Relaxed point defects in NbKO2 (P-6m2)

Each is one defect in a periodic cell, named by the atoms that it adds and removes. Nearby atoms may have rearranged, and its site needn't be the most stable one. Unless it was free, the lattice is the bulk crystal's, which may come from another functional.

One interstitial Nb atom (K16Nb17O32, charge -3), loosely relaxed in r2SCAN:
65
Lattice="1.5043 7.8165 -6.4364 1.5043 7.8165 6.4364 7.5214 -2.6055 -6.4364" pbc="T T T"
K 7.663 5.979 -9.799
O 6.39 6.753 -7.913
O 7.514 9.538 -7.776
O 7.543 4.327 -7.708
O 9.02 6.972 -7.651
Nb 4.693 7.674 -6.92
Nb 6.069 5.192 -6.489
Nb 7.544 7.799 -6.465
Nb 8.965 10.409 -6.492
Nb 4.543 2.622 -6.418
Nb 7.524 2.613 -6.444
O 6.092 6.898 -5.274
O 6.031 1.732 -5.156
O 4.523 4.359 -5.176
O 7.493 9.561 -5.174
O 8.941 12.138 -5.243
O 7.469 -0.769 -5.111
O 7.511 4.338 -5.127
O 9.028 6.941 -5.097
Nb 3.474 8.362 -5.115
O 2.514 6.531 -4.963
O 4.55 10.144 -4.923
K 5.91 3.436 -3.264
K 2.968 3.572 -3.275
K 4.498 6.085 -3.306
K 6.012 8.711 -3.309
K 7.482 11.289 -3.276
K 4.541 0.837 -3.224
K 7.518 0.872 -3.224
K 7.476 6.083 -3.222
K 9 8.672 -3.205
K 6.101 13.9 -3.24
K 1.335 6.039 -3.088
K 4.509 11.528 -3.073
K 3.031 8.801 -2.695
O 4.413 14.656 -1.466
O 2.999 1.888 -1.425
O 7.334 4.26 -1.426
O 1.505 4.445 -1.332
O 4.471 4.379 -1.33
O 3.022 6.926 -1.265
O 5.993 6.992 -1.331
O 9.019 6.951 -1.309
O 7.517 9.566 -1.312
O 2.957 12.116 -1.289
O 6.07 12.125 -1.303
O 4.603 9.61 -1.222
Nb 5.996 5.217 -0.075
Nb 4.464 2.625 -0.021
Nb 1.523 2.679 0.025
Nb 3.009 5.237 -0.003
Nb 1.521 7.805 0.047
Nb 4.536 7.824 0.029
Nb 7.538 7.81 -0.028
Nb 3.01 10.427 0.05
Nb 4.475 13.022 -0.018
Nb 3.013 15.562 -0.031
O 4.546 4.415 1.25
O 1.475 4.415 1.278
O 3.036 6.947 1.337
O 6.047 6.943 1.266
O 4.546 9.567 1.334
O 2.918 12.108 1.275
K 1.409 6.085 3.187
K 3 8.697 3.226

One interstitial Nb atom (K16Nb17O32, charge +2, atomic moments summing to 1 μB), loosely relaxed in r2SCAN:
65
Lattice="1.5043 7.8165 -6.4364 1.5043 7.8165 6.4364 7.5214 -2.6055 -6.4364" pbc="T T T"
K 7.553 6.065 -9.675
O 6.122 6.908 -7.788
O 7.537 9.538 -7.753
O 7.545 4.358 -7.715
O 8.938 6.994 -7.616
Nb 4.565 7.739 -6.575
Nb 7.519 2.624 -6.464
Nb 6.032 5.202 -6.464
Nb 9.02 10.404 -6.489
Nb 4.541 2.623 -6.412
Nb 9.001 5.198 -6.368
Nb 7.507 7.815 -6.421
O 7.312 -0.801 -5.254
O 2.965 6.738 -5.259
O 6.031 1.727 -5.189
O 4.51 4.363 -5.19
O 5.973 6.953 -5.201
O 7.53 9.59 -5.202
O 4.76 9.692 -5.181
O 9.033 12.164 -5.244
O 7.492 4.327 -5.147
O 8.999 6.965 -5.112
Nb 3.068 8.724 -4.817
K 4.528 0.852 -3.25
K 5.971 3.448 -3.27
K 7.469 6.076 -3.26
K 9.032 8.727 -3.257
K 7.556 11.309 -3.254
K 7.504 0.848 -3.234
K 3 3.497 -3.25
K 1.513 6.119 -3.238
K 4.487 6.076 -3.235
K 6.055 8.697 -3.213
K 4.543 11.317 -3.215
K 3.03 8.701 -2.464
O 7.444 4.3 -1.379
O 1.518 4.456 -1.353
O 8.978 6.97 -1.367
O 4.507 14.714 -1.37
O 3.031 1.752 -1.332
O 4.506 4.366 -1.316
O 5.961 6.975 -1.312
O 7.508 9.588 -1.313
O 3.003 12.099 -1.313
O 6.039 12.132 -1.313
O 3.003 6.852 -1.18
O 4.617 9.616 -1.18
Nb 8.934 5.158 -0.155
Nb 4.571 2.64 -0.085
Nb 1.463 2.69 -0.138
Nb 5.998 5.217 -0.053
Nb 7.459 7.854 -0.086
Nb 4.513 12.957 -0.087
Nb 2.999 5.201 0.015
Nb 4.518 7.81 0.058
Nb 3.005 10.433 0.058
O 1.485 4.303 1.235
O 4.548 4.332 1.235
O 3.008 6.918 1.325
O 6.043 6.94 1.25
O 4.533 9.567 1.319
O 3.014 12.189 1.25
K 1.475 6.036 3.176
K 4.552 6.063 3.179
K 3.001 8.682 3.192

One interstitial Nb atom (K16Nb17O32, charge -2, atomic moments summing to 1 μB), loosely relaxed in r2SCAN:
65
Lattice="1.5043 7.8165 -6.4364 1.5043 7.8165 6.4364 7.5214 -2.6055 -6.4364" pbc="T T T"
K 7.641 6.008 -9.792
O 6.328 6.756 -7.903
O 7.524 9.549 -7.791
O 7.523 4.339 -7.691
O 8.97 6.976 -7.633
Nb 4.627 7.755 -7.157
Nb 6.004 5.192 -6.487
Nb 7.492 7.83 -6.466
Nb 8.969 10.397 -6.48
Nb 6.084 -0.032 -6.422
Nb 4.535 2.599 -6.416
Nb 7.53 2.621 -6.422
Nb 9.004 5.221 -6.382
Nb 10.49 12.914 -6.433
O 5.826 7.029 -5.328
O 4.501 4.352 -5.187
O 7.477 9.564 -5.177
O 8.943 12.107 -5.187
O 7.77 -0.989 -5.107
O 6.05 1.722 -5.139
O 7.477 4.367 -5.123
O 8.969 6.96 -5.094
Nb 3.792 8.197 -5.142
O 2.606 6.512 -4.977
O 4.616 10.094 -4.95
K 4.545 0.864 -3.268
K 7.512 0.857 -3.251
K 2.969 3.596 -3.3
K 7.487 11.28 -3.256
K 5.93 3.453 -3.245
K 4.51 6.04 -3.195
K 7.445 6.109 -3.223
K 6.062 8.743 -3.191
K 9.011 8.688 -3.19
K 1.368 6.067 -3.084
K 4.494 11.494 -3.099
K 2.935 8.876 -2.784
O 2.991 1.928 -1.479
O 4.355 14.667 -1.484
O 7.407 4.292 -1.382
O 1.512 4.428 -1.311
O 4.495 4.388 -1.307
O 9.025 6.943 -1.284
O 3.005 6.977 -1.256
O 6.029 6.981 -1.286
O 7.548 9.551 -1.263
O 2.941 12.1 -1.3
O 6.048 12.098 -1.313
O 4.566 9.582 -1.226
Nb 4.495 2.645 -0.037
Nb 1.568 2.711 0.012
Nb 6.016 5.217 -0.038
Nb 3.012 5.259 0.005
Nb 4.534 7.827 0.034
Nb 2.978 10.418 0.046
Nb 4.463 12.983 -0.04
O 1.501 4.425 1.302
O 4.549 4.415 1.254
O 6.065 6.942 1.291
O 3.018 6.968 1.329
O 4.527 9.567 1.327
O 2.913 12.101 1.27
K 1.39 6.086 3.174
K 4.562 6.061 3.162
K 2.947 8.722 3.181

One interstitial O atom (K16Nb16O33, charge -2), loosely relaxed in r2SCAN:
65
Lattice="1.5043 7.8165 -6.4364 1.5043 7.8165 6.4364 7.5214 -2.6055 -6.4364" pbc="T T T"
Nb 9.008 5.2 -12.675
K 7.401 6.161 -9.605
K 9.034 8.718 -9.614
O 7.503 9.53 -7.757
O 7.535 4.349 -7.736
O 9.033 6.945 -7.722
O 6.002 6.961 -7.721
Nb 8.993 10.394 -6.455
Nb 6.011 0.037 -6.444
Nb 4.522 2.61 -6.44
Nb 7.525 2.622 -6.443
Nb 3.04 5.185 -6.444
Nb 6.036 5.204 -6.444
Nb 4.531 7.796 -6.432
Nb 7.524 7.803 -6.444
O 7.506 -0.471 -5.167
O 6.009 1.782 -5.151
O 4.55 4.312 -5.151
O 3.352 6.733 -5.168
O 7.503 9.52 -5.16
O 4.533 9.564 -5.154
O 8.695 11.97 -5.195
O 7.537 4.35 -5.134
O 6.067 6.938 -5.144
O 9.033 6.94 -5.136
O 1.522 7.818 -4.409
K 4.511 0.878 -3.239
K 3.018 3.463 -3.24
K 6.029 3.479 -3.213
K 1.518 5.927 -3.163
K 4.547 6.068 -3.178
K 7.535 6.076 -3.18
K 6.03 8.681 -3.24
K 9.021 8.67 -3.224
K 4.518 11.301 -3.239
K 7.514 11.283 -3.194
K 3.145 8.765 -3.143
O 3.017 1.741 -1.303
O 1.508 4.32 -1.283
O 4.483 4.337 -1.32
O 7.517 4.34 -1.287
O 9.022 6.944 -1.27
O 3.01 6.956 -1.285
O 6.001 6.972 -1.293
O 4.549 9.573 -1.265
O 7.521 9.568 -1.316
O 3.022 12.132 -1.293
O 6.031 12.15 -1.316
O 4.507 14.762 -1.27
Nb 1.496 2.628 0.005
Nb 4.498 2.596 -0.02
Nb 2.999 5.218 -0.007
Nb 5.976 5.195 -0.019
Nb 1.505 7.817 -0.003
Nb 4.507 7.82 0.003
Nb 3.01 10.414 0.003
O 4.475 4.342 1.277
O 1.52 4.388 1.293
O 3.005 6.957 1.3
O 5.989 6.962 1.278
O 4.514 9.553 1.303
O 3.008 12.127 1.278
K 4.5 6.08 3.213
K 1.509 6.089 3.257
K 3.003 8.679 3.262

One interstitial O atom (K16Nb16O33, charge -1, atomic moments summing to 0.8 μB), loosely relaxed in r2SCAN:
65
Lattice="1.5043 7.8165 -6.4364 1.5043 7.8165 6.4364 7.5214 -2.6055 -6.4364" pbc="T T T"
Nb 9.017 5.204 -12.642
K 7.394 6.167 -9.583
K 9.035 8.705 -9.624
O 7.503 9.527 -7.755
O 7.535 4.349 -7.729
O 9.036 6.947 -7.716
O 6.004 6.96 -7.715
Nb 6.012 0.052 -6.451
Nb 3.053 5.178 -6.451
Nb 8.982 10.387 -6.462
Nb 4.52 2.608 -6.438
Nb 7.525 2.625 -6.441
Nb 6.037 5.203 -6.441
Nb 4.55 7.789 -6.437
Nb 7.526 7.802 -6.442
O 7.511 -0.505 -5.197
O 6.01 1.774 -5.155
O 4.543 4.316 -5.156
O 3.322 6.756 -5.198
O 7.504 9.525 -5.166
O 4.524 9.559 -5.16
O 8.712 11.978 -5.222
O 7.536 4.35 -5.135
O 6.059 6.939 -5.147
O 9.032 6.943 -5.139
O 1.507 7.815 -4.394
K 4.507 0.878 -3.24
K 3.016 3.459 -3.239
K 6.027 3.477 -3.22
K 4.537 6.074 -3.188
K 7.534 6.075 -3.184
K 6.032 8.683 -3.237
K 9.021 8.671 -3.228
K 4.521 11.3 -3.237
K 7.522 11.288 -3.201
K 1.52 5.922 -3.145
K 3.146 8.763 -3.13
O 3 1.731 -1.294
O 1.509 4.324 -1.278
O 4.481 4.339 -1.319
O 7.508 4.334 -1.264
O 3.013 6.956 -1.279
O 6.012 6.964 -1.29
O 9.025 6.959 -1.25
O 4.55 9.574 -1.262
O 7.52 9.572 -1.311
O 3.021 12.146 -1.29
O 6.033 12.147 -1.311
O 4.522 14.757 -1.25
Nb 1.499 2.649 -0.001
Nb 4.493 2.593 -0.022
Nb 3 5.22 -0.005
Nb 5.966 5.188 -0.025
Nb 1.508 7.818 0
Nb 4.512 7.82 0.004
Nb 3.012 10.417 0.004
O 4.48 4.34 1.27
O 1.518 4.381 1.289
O 3.007 6.955 1.298
O 5.999 6.955 1.273
O 4.515 9.554 1.3
O 3.008 12.138 1.273
K 4.499 6.079 3.208
K 1.508 6.089 3.252
K 3 8.677 3.253

K in place of one Nb atom (K17Nb15O32, charge +2), loosely relaxed in r2SCAN:
64
Lattice="1.5043 7.8165 -6.4364 1.5043 7.8165 6.4364 7.5214 -2.6055 -6.4364" pbc="T T T"
K 7.575 6.076 -9.721
O 7.569 4.376 -7.758
O 6.089 6.914 -7.734
O 9.064 6.975 -7.737
O 7.425 9.508 -7.723
Nb 6.063 0.158 -6.453
Nb 7.531 2.691 -6.453
Nb 3.163 5.18 -6.453
Nb 6.091 5.186 -6.453
Nb 4.626 7.675 -6.453
Nb 7.551 7.785 -6.453
Nb 8.825 10.375 -6.452
O 6.007 1.793 -5.183
O 4.55 4.315 -5.183
O 6.09 6.914 -5.172
O 9.064 6.975 -5.168
O 4.395 9.492 -5.209
O 7.425 9.507 -5.181
O 7.515 -0.551 -5.133
O 7.569 4.376 -5.148
O 3.275 6.793 -5.133
O 8.731 11.995 -5.14
K 5.952 3.442 -3.292
K 1.525 6.134 -3.284
K 2.985 8.678 -3.269
K 9.022 8.789 -3.307
K 4.482 0.835 -3.247
K 7.517 0.972 -3.161
K 2.96 3.471 -3.247
K 4.595 6.033 -3.161
K 7.575 6.076 -3.184
K 5.987 8.649 -3.222
K 4.464 11.288 -3.222
K 7.456 11.258 -3.178
O 2.89 1.676 -1.26
O 7.226 4.178 -1.327
O 4.42 4.291 -1.287
O 1.506 4.431 -1.297
O 3.046 6.978 -1.301
O 9.02 7.264 -1.336
O 4.509 9.557 -1.297
O 7.511 9.608 -1.286
O 6.054 12.132 -1.287
O 4.779 14.611 -1.335
O 6.112 6.889 -1.24
O 2.999 12.278 -1.241
Nb 4.385 2.537 -0.016
Nb 1.434 2.783 -0.016
Nb 5.872 5.07 -0.016
K 9.008 5.206 -0.015
Nb 2.992 5.261 -0.017
Nb 1.551 7.849 -0.016
Nb 4.553 7.816 -0.016
Nb 6.007 10.422 -0.016
Nb 3.023 10.466 -0.016
O 6.11 6.891 1.208
O 3.001 12.277 1.209
O 4.419 4.291 1.255
O 1.506 4.431 1.264
O 3.046 6.977 1.268
O 4.508 9.557 1.264
K 4.595 6.033 3.129
K 2.986 8.677 3.236
K 1.524 6.134 3.252

K in place of one Nb atom (K17Nb15O32, charge -4), relaxed in r2SCAN:
64
Lattice="1.5043 7.8165 -6.4364 1.5043 7.8165 6.4364 7.5214 -2.6055 -6.4364" pbc="T T T"
K 7.557 6.075 -9.765
O 7.54 4.36 -7.76
O 6.086 6.912 -7.763
O 9.038 6.944 -7.751
O 7.468 9.51 -7.742
Nb 6.008 0.058 -6.44
Nb 4.517 2.615 -6.44
Nb 7.521 2.642 -6.439
Nb 3.049 5.184 -6.44
Nb 6.044 5.202 -6.439
Nb 4.563 7.788 -6.439
Nb 7.519 7.797 -6.439
Nb 8.976 10.394 -6.44
O 7.522 -0.597 -5.062
O 6.003 1.789 -5.131
O 4.545 4.316 -5.131
O 7.541 4.36 -5.119
O 3.238 6.823 -5.061
O 6.085 6.911 -5.116
O 9.039 6.944 -5.127
O 7.468 9.51 -5.137
O 4.524 9.567 -5.142
O 8.801 12.036 -5.066
K 1.513 6.12 -3.329
K 3 8.685 -3.314
K 9.017 8.776 -3.271
K 6.087 13.851 -3.271
K 4.497 0.843 -3.222
K 7.512 0.958 -3.171
K 5.952 3.441 -3.242
K 2.974 3.482 -3.222
K 4.581 6.035 -3.171
K 6.001 8.658 -3.221
K 4.478 11.298 -3.22
K 7.456 11.257 -3.201
K 7.557 6.076 -3.113
O 7.296 4.219 -1.376
O 9.027 7.22 -1.381
O 4.743 14.64 -1.382
O 3.02 1.751 -1.3
O 4.443 4.328 -1.306
O 1.502 4.429 -1.325
O 3.005 6.97 -1.315
O 5.994 6.974 -1.288
O 4.506 9.556 -1.311
O 7.508 9.605 -1.311
O 3.014 12.136 -1.288
O 6.049 12.132 -1.312
K 0.004 0.008 -0.004
Nb 4.479 2.593 -0.003
Nb 1.5 2.671 -0.003
Nb 2.986 5.228 -0.002
Nb 5.963 5.192 -0.004
Nb 1.508 7.826 -0.003
Nb 4.509 7.823 -0.003
Nb 3.006 10.425 -0.003
O 4.444 4.328 1.3
O 1.502 4.429 1.319
O 3.006 6.97 1.309
O 5.995 6.974 1.282
O 4.506 9.557 1.305
O 3.015 12.136 1.281
K 1.513 6.119 3.323
K 3 8.686 3.309

K in place of one Nb atom (K17Nb15O32, charge +1, atomic moments summing to 0.9 μB), loosely relaxed in r2SCAN:
64
Lattice="1.5043 7.8165 -6.4364 1.5043 7.8165 6.4364 7.5214 -2.6055 -6.4364" pbc="T T T"
K 7.569 6.08 -9.738
O 7.559 4.37 -7.764
O 6.089 6.913 -7.737
O 9.053 6.967 -7.743
O 7.429 9.51 -7.729
Nb 6.034 0.131 -6.452
Nb 7.523 2.681 -6.453
Nb 3.132 5.168 -6.452
Nb 6.08 5.184 -6.453
Nb 4.623 7.671 -6.452
Nb 7.55 7.79 -6.453
Nb 8.859 10.389 -6.452
O 6.002 1.79 -5.176
O 4.547 4.311 -5.176
O 6.09 6.912 -5.169
O 9.054 6.967 -5.163
O 4.399 9.494 -5.207
O 7.429 9.51 -5.176
O 7.525 -0.547 -5.127
O 7.56 4.371 -5.143
O 3.285 6.798 -5.127
O 8.764 12.012 -5.142
K 5.957 3.444 -3.276
K 1.525 6.128 -3.299
K 2.984 8.677 -3.269
K 9.018 8.788 -3.307
K 4.48 0.842 -3.242
K 7.514 0.971 -3.161
K 2.965 3.466 -3.242
K 4.592 6.03 -3.16
K 7.57 6.08 -3.167
K 5.985 8.657 -3.227
K 4.468 11.283 -3.228
K 7.46 11.259 -3.193
O 2.895 1.677 -1.261
O 7.26 4.195 -1.325
O 4.426 4.294 -1.293
O 1.504 4.432 -1.3
O 6.076 6.93 -1.26
O 3.032 6.973 -1.306
O 9.029 7.268 -1.341
O 4.505 9.556 -1.3
O 7.506 9.606 -1.293
O 6.05 12.127 -1.293
O 3.017 12.234 -1.258
O 4.789 14.615 -1.342
K 0.022 0.016 -0.014
Nb 4.399 2.546 -0.016
Nb 1.428 2.781 -0.016
Nb 5.904 5.099 -0.016
Nb 2.997 5.257 -0.017
Nb 1.537 7.842 -0.017
Nb 4.542 7.816 -0.017
Nb 6.01 10.423 -0.016
Nb 3.017 10.459 -0.017
O 6.076 6.93 1.228
O 3.018 12.233 1.226
O 4.425 4.294 1.26
O 1.505 4.432 1.267
O 3.033 6.973 1.273
O 4.504 9.556 1.267
K 4.593 6.029 3.128
K 2.985 8.677 3.237
K 1.525 6.128 3.268

K in place of one Nb atom (K17Nb15O32, charge -1, atomic moments summing to 0.9 μB), loosely relaxed in r2SCAN:
64
Lattice="1.5043 7.8165 -6.4364 1.5043 7.8165 6.4364 7.5214 -2.6055 -6.4364" pbc="T T T"
K 7.563 6.077 -9.747
O 7.549 4.364 -7.766
O 6.078 6.912 -7.755
O 9.042 6.956 -7.751
O 7.455 9.515 -7.736
K 7.521 -2.579 -6.451
Nb 6.041 0.101 -6.452
Nb 7.523 2.664 -6.453
Nb 3.092 5.189 -6.453
Nb 6.061 5.193 -6.453
Nb 4.582 7.734 -6.452
Nb 7.525 7.79 -6.453
Nb 8.926 10.399 -6.452
O 5.999 1.786 -5.169
O 4.539 4.312 -5.168
O 6.079 6.912 -5.151
O 9.042 6.956 -5.155
O 4.465 9.533 -5.178
O 7.454 9.515 -5.17
O 7.522 -0.56 -5.105
O 7.549 4.365 -5.14
O 3.257 6.807 -5.11
O 8.775 12.019 -5.118
K 5.955 3.443 -3.272
K 1.519 6.121 -3.313
K 2.991 8.681 -3.291
K 9.017 8.782 -3.3
K 6.09 13.85 -3.294
K 4.491 0.842 -3.237
K 7.512 0.965 -3.168
K 2.972 3.473 -3.238
K 4.585 6.034 -3.174
K 7.564 6.078 -3.157
K 5.995 8.658 -3.233
K 4.475 11.29 -3.231
K 7.457 11.258 -3.196
O 9.027 7.256 -1.363
O 4.761 14.625 -1.358
O 2.961 1.716 -1.291
O 7.271 4.204 -1.349
O 4.439 4.312 -1.303
O 1.501 4.422 -1.315
O 6.047 6.949 -1.276
O 3.021 6.968 -1.316
O 4.506 9.552 -1.314
O 7.502 9.602 -1.3
O 6.042 12.129 -1.301
O 3.018 12.182 -1.279
Nb 4.444 2.57 -0.017
Nb 1.471 2.718 -0.016
Nb 5.937 5.13 -0.016
Nb 2.987 5.242 -0.016
Nb 1.525 7.833 -0.017
Nb 4.523 7.819 -0.017
Nb 3.012 10.431 -0.017
Nb 6.007 10.425 -0.016
O 6.048 6.949 1.244
O 3.019 12.181 1.247
O 4.439 4.312 1.27
O 1.501 4.423 1.282
O 3.021 6.969 1.283
O 4.506 9.552 1.28
K 1.52 6.121 3.282
K 2.991 8.681 3.258

K in place of one Nb atom (K17Nb15O32, charge -3, atomic moments summing to 0.9 μB), relaxed in r2SCAN:
64
Lattice="1.5043 7.8165 -6.4364 1.5043 7.8165 6.4364 7.5214 -2.6055 -6.4364" pbc="T T T"
K 7.559 6.075 -9.773
O 7.543 4.361 -7.771
O 6.086 6.909 -7.771
O 9.037 6.947 -7.76
O 7.465 9.51 -7.747
Nb 6.014 0.07 -6.453
Nb 7.52 2.648 -6.453
Nb 3.064 5.183 -6.453
Nb 6.049 5.198 -6.453
Nb 4.578 7.77 -6.452
Nb 7.519 7.794 -6.452
Nb 8.961 10.393 -6.453
O 5.999 1.787 -5.153
O 4.542 4.311 -5.153
O 7.465 9.511 -5.157
O 4.505 9.556 -5.164
O 7.522 -0.585 -5.098
O 7.543 4.361 -5.134
O 3.25 6.816 -5.097
O 6.086 6.908 -5.133
O 9.038 6.947 -5.145
O 8.791 12.029 -5.104
K 5.954 3.442 -3.258
K 1.514 6.122 -3.336
K 2.996 8.683 -3.32
K 9.016 8.775 -3.286
K 6.085 13.849 -3.286
K 4.494 0.843 -3.235
K 7.51 0.958 -3.182
K 2.973 3.478 -3.234
K 4.58 6.033 -3.182
K 5.998 8.658 -3.235
K 4.477 11.295 -3.235
K 7.458 11.258 -3.21
K 7.559 6.076 -3.131
O 7.286 4.213 -1.364
O 9.027 7.231 -1.371
O 4.754 14.634 -1.372
O 3 1.739 -1.304
O 4.443 4.325 -1.312
O 1.5 4.432 -1.334
O 3.007 6.968 -1.324
O 6.006 6.967 -1.297
O 4.503 9.554 -1.322
O 7.503 9.603 -1.317
O 3.015 12.149 -1.296
O 6.046 12.128 -1.317
Nb 4.469 2.587 -0.016
Nb 1.491 2.694 -0.016
Nb 2.984 5.23 -0.016
Nb 5.955 5.178 -0.017
Nb 1.513 7.828 -0.016
Nb 4.511 7.822 -0.016
Nb 3.007 10.426 -0.016
Nb 6.015 10.426 -0.017
O 4.444 4.325 1.28
O 1.499 4.431 1.302
O 3.008 6.968 1.291
O 6.007 6.968 1.264
O 4.504 9.554 1.289
O 3.016 12.149 1.263
K 1.515 6.121 3.305
K 2.996 8.683 3.286
K 1.511 7.825 6.42

K in place of one O atom (K17Nb16O31, charge +1), loosely relaxed in r2SCAN:
64
Lattice="1.5043 7.8165 -6.4364 1.5043 7.8165 6.4364 7.5214 -2.6055 -6.4364" pbc="T T T"
K 9.056 6.497 -10.701
K 7.077 5.917 -9.314
O 9.03 6.924 -7.812
O 7.516 4.296 -7.668
O 7.487 9.566 -7.714
O 5.929 7.006 -7.646
Nb 9.023 10.432 -6.457
Nb 4.536 2.629 -6.418
Nb 7.522 2.591 -6.426
Nb 5.998 5.223 -6.394
Nb 9.023 5.205 -6.433
Nb 7.506 7.83 -6.442
Nb 4.466 7.852 -6.424
O 6.047 1.681 -5.167
O 2.933 7.026 -5.181
O 9.025 6.964 -5.189
O 4.411 9.578 -5.155
O 7.533 9.569 -5.173
O 9.066 12.238 -5.205
O 7.518 4.34 -5.134
O 4.499 4.354 -5.144
O 5.988 6.98 -5.127
K 5.966 3.465 -3.252
K 4.515 5.986 -3.255
K 7.508 6.079 -3.267
K 6.155 8.707 -3.27
K 9.067 8.715 -3.269
K 7.516 11.244 -3.273
K 4.514 0.858 -3.243
K 2.995 3.477 -3.219
K 1.497 6.111 -3.222
K 4.522 11.294 -3.226
K 7.521 1.076 -3.069
K 3.505 8.485 -2.892
O 9.017 6.979 -1.451
O 7.475 4.311 -1.376
O 3.028 1.738 -1.319
O 4.505 4.346 -1.279
O 1.51 4.394 -1.322
O 5.963 6.965 -1.343
O 7.535 9.606 -1.317
O 3.04 12.174 -1.291
O 6.043 12.185 -1.283
O 4.543 14.758 -1.348
O 3.01 6.896 -1.235
O 4.6 9.616 -1.224
Nb 9.001 5.193 -0.205
Nb 1.491 2.636 -0.124
Nb 7.517 7.835 -0.129
Nb 4.495 2.617 -0.002
Nb 3.008 5.202 0.013
Nb 6.019 5.226 -0.032
Nb 4.532 7.824 0.033
Nb 3.016 10.437 -0.01
Nb 4.51 13.042 -0.013
O 1.484 4.286 1.268
O 4.526 4.346 1.285
O 6.122 6.942 1.268
O 3.002 6.956 1.29
O 4.527 9.576 1.295
O 3.011 12.189 1.265
K 1.507 6.099 3.17
K 4.416 6.092 3.157
K 3.02 8.706 3.174

K in place of one O atom (K17Nb16O31, charge -1, atomic moments summing to 2 μB), loosely relaxed in r2SCAN:
64
Lattice="1.5043 7.8165 -6.4364 1.5043 7.8165 6.4364 7.5214 -2.6055 -6.4364" pbc="T T T"
K 9.143 6.423 -10.808
K 7.149 5.988 -9.361
O 9.036 6.929 -7.793
O 7.515 4.332 -7.68
O 5.954 6.995 -7.656
O 7.498 9.543 -7.732
Nb 9.013 10.424 -6.47
Nb 4.535 2.64 -6.419
Nb 7.522 2.606 -6.423
Nb 6.002 5.227 -6.396
Nb 9.019 5.216 -6.421
Nb 4.479 7.845 -6.428
Nb 7.512 7.827 -6.433
O 6.015 1.741 -5.155
O 2.954 6.979 -5.189
O 9.027 6.971 -5.155
O 7.535 9.565 -5.158
O 9.052 12.199 -5.209
O 4.493 4.358 -5.137
O 7.515 4.354 -5.117
O 5.996 6.978 -5.113
O 4.459 9.562 -5.136
K 4.517 0.854 -3.26
K 5.95 3.455 -3.251
K 4.503 5.986 -3.257
K 7.529 11.282 -3.276
K 7.512 1.01 -3.159
K 2.976 3.473 -3.19
K 1.493 6.128 -3.234
K 7.499 6.083 -3.239
K 6.173 8.707 -3.228
K 9.067 8.73 -3.238
K 4.515 11.288 -3.241
K 3.513 8.496 -2.879
O 7.394 4.299 -1.395
O 9.011 6.988 -1.44
O 4.611 14.736 -1.366
O 3.061 1.701 -1.325
O 4.489 4.342 -1.29
O 1.494 4.45 -1.324
O 5.924 6.937 -1.344
O 7.546 9.66 -1.314
O 3.024 12.152 -1.313
O 6.043 12.181 -1.297
O 2.996 6.906 -1.238
O 4.598 9.624 -1.221
Nb 8.997 5.158 -0.241
Nb 1.495 2.64 -0.107
Nb 7.507 7.841 -0.09
Nb 4.498 2.606 -0.006
Nb 3.002 5.209 0.013
Nb 6.004 5.225 -0.033
Nb 4.517 7.824 0.035
Nb 3.011 10.438 -0.003
Nb 4.513 13.034 -0.027
O 1.507 4.336 1.286
O 4.516 4.336 1.29
O 6.044 6.94 1.283
O 2.991 6.959 1.31
O 4.517 9.587 1.308
O 3.009 12.187 1.266
K 4.44 6.073 3.149
K 1.493 6.102 3.212
K 3.022 8.699 3.201

K in place of one O atom (K17Nb16O31, charge -3), loosely relaxed in r2SCAN:
64
Lattice="1.5043 7.8165 -6.4364 1.5043 7.8165 6.4364 7.5214 -2.6055 -6.4364" pbc="T T T"
K 7.332 6.056 -9.573
O 9.05 6.937 -7.771
O 7.51 4.366 -7.71
O 6 6.955 -7.716
O 7.492 9.538 -7.73
Nb 4.477 7.838 -6.467
Nb 8.998 10.424 -6.467
Nb 4.524 2.65 -6.418
Nb 7.516 2.593 -6.44
Nb 6.001 5.226 -6.423
Nb 9.003 5.218 -6.406
Nb 7.513 7.809 -6.438
O 2.975 6.979 -5.168
O 9.014 12.158 -5.201
O 5.99 1.789 -5.14
O 7.498 4.345 -5.113
O 4.494 4.359 -5.141
O 5.984 6.974 -5.123
O 9.014 6.97 -5.121
O 4.465 9.56 -5.149
O 7.525 9.559 -5.149
K 2.007 9.238 -4.399
K 4.536 0.827 -3.285
K 4.511 5.923 -3.268
K 1.484 6.176 -3.262
K 7.528 11.321 -3.254
K 7.465 1.046 -3.16
K 5.929 3.448 -3.247
K 2.96 3.465 -3.18
K 7.482 6.076 -3.22
K 6.195 8.713 -3.224
K 9.061 8.738 -3.22
K 4.489 11.267 -3.233
K 3.608 8.354 -2.823
O 3.094 1.673 -1.372
O 7.349 4.288 -1.404
O 1.488 4.504 -1.362
O 5.875 6.924 -1.354
O 8.967 6.985 -1.425
O 4.606 14.726 -1.371
O 4.474 4.335 -1.289
O 7.531 9.674 -1.321
O 3.014 12.152 -1.305
O 6.021 12.175 -1.308
O 2.967 6.879 -1.202
O 4.581 9.632 -1.209
Nb 1.495 2.656 -0.178
Nb 8.961 5.163 -0.2
Nb 4.486 2.594 -0.01
Nb 2.987 5.202 0.028
Nb 6.001 5.224 -0.037
Nb 7.486 7.839 -0.012
Nb 2.999 10.443 0.016
Nb 4.504 13.042 -0.019
Nb 4.49 7.82 0.055
O 1.501 4.319 1.287
O 4.503 4.324 1.298
O 2.971 6.948 1.343
O 5.966 6.936 1.294
O 4.501 9.592 1.331
O 2.998 12.193 1.29
K 1.486 6.098 3.24
K 4.48 6.056 3.184
K 3.008 8.686 3.224
